Relaxed structures: Fm-3m Al(100) on P63/mmc Tm(10-11)

20 cells of Al(100) on 7 of Tm(10-11), with [03-1] along [10-1-2]; the film is strained by +0.1% and −1.3% in the plane and +0.8% along its normal. The learned potential PET-MAD placed the film on the substrate, for up to three pairs of terminations. DFT then relaxed up to 6 Å on each side of the interface, with the rest of the substrate held and the rest of the film rigid, and the same atoms of each slab alone.

The interface (Al120Tm70), relaxed in r2SCAN+rVV10:
190
Lattice="0 12.5851 0 -12.4175 -6.2926 0 0 0 38.4" pbc="T T F"
Tm -12.412 -5.279 7.157
Tm -10.638 1.013 7.157
Tm -7.091 1.013 7.157
Tm -3.543 1.013 7.157
Tm -8.864 7.306 7.157
Tm -5.317 7.306 7.157
Tm -1.769 7.306 7.157
Tm -8.871 -1.91 7.592
Tm -5.323 -1.91 7.592
Tm -10.645 4.383 7.592
Tm -7.097 4.383 7.592
Tm -3.549 4.383 7.592
Tm -0.001 4.383 7.592
Tm -1.775 10.675 7.592
Tm -10.642 -3.804 9.813
Tm -12.416 2.489 9.813
Tm -8.868 2.489 9.813
Tm -5.32 2.489 9.813
Tm -1.772 2.489 9.813
Tm -7.094 8.781 9.813
Tm -3.546 8.781 9.813
Tm -10.646 -0.426 10.28
Tm -7.098 -0.427 10.28
Tm -3.55 -0.426 10.28
Tm -8.872 5.866 10.28
Tm -5.324 5.866 10.28
Tm -1.776 5.866 10.28
Tm -0.002 12.159 10.28
Tm -8.87 -2.302 12.655
Tm -5.322 -2.302 12.655
Tm -10.644 3.99 12.655
Tm -7.096 3.99 12.655
Tm -3.548 3.99 12.655
Tm 0 3.99 12.655
Tm -1.774 10.283 12.655
Tm -10.644 -5.199 13.102
Tm -8.87 1.094 13.102
Tm -5.322 1.094 13.102
Tm -1.774 1.094 13.102
Tm -7.096 7.386 13.102
Tm -3.548 7.386 13.102
Tm 0 7.386 13.102
Tm -7.091 -0.795 15.285
Tm -10.634 -0.79 15.375
Tm -5.349 5.519 15.357
Tm -1.748 5.514 15.395
Tm -0.025 11.813 15.352
Tm -3.63 -0.779 15.454
Tm -8.841 5.518 15.481
Tm -8.875 -3.687 15.622
Tm -10.641 2.562 15.69
Tm -5.317 8.819 15.708
Tm -1.755 8.834 15.74
Tm -12.413 -3.729 15.812
Tm -7.111 2.514 15.789
Tm -3.534 2.663 15.761
Tm -1.862 0.55 18.089
Tm -3.664 6.862 18.149
Tm -8.732 0.454 18.179
Tm -12.175 0.738 18.175
Tm -10.795 6.905 18.223
Tm -7.302 7.481 18.184
Tm -6.491 -1.853 18.319
Tm -5.111 1.077 18.304
Tm -10.106 -2.532 18.37
Tm -9.283 3.664 18.444
Tm -3.404 10.014 18.414
Tm -0.066 10.451 18.39
Tm -1.865 3.982 18.466
Tm -5.853 4.372 18.466
Al -11.824 -3.551 20.635
Al -5.505 9.01 20.591
Al -8.12 -2.23 20.731
Al -4.313 -0.892 20.666
Al -10.61 -0.801 20.712
Al -6.843 0.243 20.72
Al -2.972 1.613 20.725
Al -9.212 7.809 20.699
Al -0.458 0.196 20.751
Al -11.763 2.593 20.799
Al -10.444 5.183 20.781
Al -4.027 5.24 20.787
Al -6.565 6.45 20.838
Al -2.978 7.96 20.845
Al -9.213 1.633 20.891
Al -5.482 2.727 20.923
Al -7.861 4.067 20.948
Al -0.801 6.382 20.851
Al -1.771 10.411 20.879
Al -1.739 3.94 21.287
Al -11.041 -5.423 22.742
Al -9.868 -2.913 22.713
Al -6.164 -1.649 22.709
Al -7.354 8.439 22.74
Al -8.646 -0.385 22.791
Al -2.407 -0.37 22.799
Al -4.887 0.815 22.787
Al -11.1 0.9 22.846
Al -12.307 4.654 22.804
Al -8.576 5.923 22.822
Al -4.855 7.207 22.807
Al -3.694 9.734 22.779
Al -12.241 -1.609 22.905
Al -1.085 2.029 22.897
Al -7.343 2.127 22.876
Al -3.678 3.314 22.932
Al -9.857 3.404 22.853
Al -6.041 4.68 22.866
Al -1.172 8.438 22.851
Al -2.436 5.927 22.96
Al -7.979 -2.286 24.81
Al -4.271 -1.026 24.835
Al -6.744 0.214 24.828
Al -7.971 4.032 24.849
Al -10.446 5.297 24.848
Al -6.737 6.547 24.845
Al -9.214 7.821 24.827
Al -5.505 9.053 24.83
Al -1.779 10.32 24.832
Al -11.688 -3.552 24.852
Al -10.434 -1.021 24.865
Al -0.509 0.209 24.853
Al -9.225 1.502 24.858
Al -3.019 1.481 24.874
Al -5.513 2.74 24.89
Al -11.696 2.779 24.866
Al -1.758 4.008 24.856
Al -4.261 5.28 24.895
Al -0.521 6.536 24.875
Al -3.022 7.828 24.867
Al -11.081 -5.421 26.873
Al -9.839 -2.904 26.873
Al -12.322 -1.646 26.873
Al -6.114 -1.646 26.873
Al -8.597 -0.387 26.873
Al -2.389 -0.387 26.873
Al -11.081 0.871 26.873
Al -4.872 0.871 26.873
Al -7.356 2.13 26.873
Al -1.147 2.13 26.873
Al -9.839 3.388 26.873
Al -3.63 3.388 26.873
Al -12.322 4.647 26.873
Al -6.114 4.647 26.873
Al -8.597 5.905 26.873
Al -2.389 5.905 26.873
Al -4.872 7.164 26.873
Al -7.356 8.422 26.873
Al -1.147 8.422 26.873
Al -3.63 9.681 26.873
Al -11.702 -3.533 28.897
Al -7.977 -2.274 28.897
Al -10.46 -1.016 28.897
Al -4.251 -1.016 28.897
Al -6.735 0.243 28.897
Al -0.526 0.243 28.897
Al -9.218 1.501 28.897
Al -3.01 1.501 28.897
Al -11.702 2.76 28.897
Al -5.493 2.76 28.897
Al -7.977 4.018 28.897
Al -1.768 4.018 28.897
Al -10.46 5.277 28.897
Al -4.251 5.277 28.897
Al -6.735 6.535 28.897
Al -0.526 6.535 28.897
Al -9.218 7.794 28.897
Al -3.01 7.794 28.897
Al -5.493 9.052 28.897
Al -1.768 10.311 28.897
Al -11.08 -5.422 30.937
Al -9.838 -2.905 30.937
Al -12.322 -1.647 30.937
Al -6.113 -1.647 30.937
Al -8.597 -0.388 30.937
Al -2.388 -0.388 30.937
Al -11.08 0.87 30.937
Al -4.871 0.87 30.937
Al -7.355 2.129 30.937
Al -1.146 2.129 30.937
Al -9.838 3.387 30.937
Al -3.63 3.387 30.937
Al -12.322 4.646 30.937
Al -6.113 4.646 30.937
Al -8.597 5.904 30.937
Al -2.388 5.904 30.937
Al -4.871 7.163 30.937
Al -7.355 8.421 30.937
Al -1.146 8.421 30.937
Al -3.63 9.68 30.937

The strained slab of Fm-3m Al(100) alone (Al120), relaxed in r2SCAN+rVV10:
120
Lattice="0 12.5851 0 -12.4175 -6.2926 0 0 0 24" pbc="T T F"
Al -11.705 -3.544 6.923
Al -7.98 -2.285 6.923
Al -10.463 -1.027 6.923
Al -4.255 -1.027 6.923
Al -6.738 0.232 6.923
Al -0.529 0.232 6.923
Al -9.222 1.49 6.923
Al -3.013 1.49 6.923
Al -11.705 2.749 6.923
Al -5.497 2.749 6.923
Al -7.98 4.007 6.923
Al -1.771 4.007 6.923
Al -10.463 5.266 6.923
Al -4.255 5.266 6.923
Al -6.738 6.524 6.923
Al -0.529 6.524 6.923
Al -9.222 7.783 6.923
Al -3.013 7.783 6.923
Al -5.497 9.041 6.923
Al -1.771 10.3 6.923
Al -11.086 -5.431 8.961
Al -9.844 -2.913 8.961
Al -12.328 -1.655 8.961
Al -6.119 -1.655 8.961
Al -8.602 -0.396 8.961
Al -2.393 -0.396 8.961
Al -11.086 0.862 8.961
Al -4.877 0.862 8.961
Al -7.361 2.12 8.961
Al -1.152 2.12 8.961
Al -9.844 3.379 8.961
Al -3.635 3.379 8.961
Al -12.328 4.638 8.961
Al -6.119 4.638 8.961
Al -8.602 5.896 8.961
Al -2.393 5.896 8.961
Al -4.877 7.155 8.961
Al -7.361 8.413 8.961
Al -1.152 8.413 8.961
Al -3.635 9.672 8.961
Al -11.707 -3.545 10.985
Al -7.982 -2.286 10.985
Al -10.466 -1.028 10.985
Al -4.257 -1.028 10.985
Al -6.74 0.231 10.985
Al -0.532 0.231 10.985
Al -9.224 1.489 10.985
Al -3.015 1.489 10.985
Al -11.707 2.748 10.985
Al -5.499 2.748 10.985
Al -7.982 4.006 10.985
Al -1.773 4.006 10.985
Al -10.466 5.265 10.985
Al -4.257 5.265 10.985
Al -6.74 6.523 10.985
Al -0.532 6.523 10.985
Al -9.224 7.782 10.985
Al -3.015 7.782 10.985
Al -5.499 9.04 10.985
Al -1.773 10.299 10.985
Al -11.087 -5.433 13.014
Al -9.845 -2.916 13.014
Al -12.329 -1.657 13.014
Al -6.12 -1.657 13.014
Al -8.603 -0.399 13.014
Al -2.395 -0.399 13.014
Al -11.087 0.86 13.014
Al -4.878 0.86 13.014
Al -7.362 2.118 13.014
Al -1.153 2.118 13.014
Al -9.845 3.377 13.014
Al -3.636 3.377 13.014
Al -12.329 4.635 13.014
Al -6.12 4.635 13.014
Al -8.603 5.894 13.014
Al -2.395 5.894 13.014
Al -4.878 7.152 13.014
Al -7.362 8.411 13.014
Al -1.153 8.411 13.014
Al -3.636 9.669 13.014
Al -11.708 -3.544 15.038
Al -7.983 -2.286 15.038
Al -10.466 -1.027 15.038
Al -4.257 -1.027 15.038
Al -6.741 0.231 15.038
Al -0.532 0.231 15.038
Al -9.225 1.49 15.038
Al -3.016 1.49 15.038
Al -11.708 2.748 15.038
Al -5.499 2.748 15.038
Al -7.983 4.007 15.038
Al -1.774 4.007 15.038
Al -10.466 5.265 15.038
Al -4.257 5.265 15.038
Al -6.741 6.524 15.038
Al -0.532 6.524 15.038
Al -9.225 7.782 15.038
Al -3.016 7.782 15.038
Al -5.499 9.041 15.038
Al -1.774 10.299 15.038
Al -11.086 -5.434 17.077
Al -9.845 -2.917 17.077
Al -12.328 -1.658 17.077
Al -6.119 -1.658 17.077
Al -8.603 -0.4 17.077
Al -2.394 -0.4 17.077
Al -11.086 0.859 17.077
Al -4.878 0.859 17.077
Al -7.361 2.117 17.077
Al -1.152 2.117 17.077
Al -9.845 3.376 17.077
Al -3.636 3.376 17.077
Al -12.328 4.634 17.077
Al -6.119 4.634 17.077
Al -8.603 5.893 17.077
Al -2.394 5.893 17.077
Al -4.878 7.151 17.077
Al -7.361 8.41 17.077
Al -1.152 8.41 17.077
Al -3.636 9.668 17.077
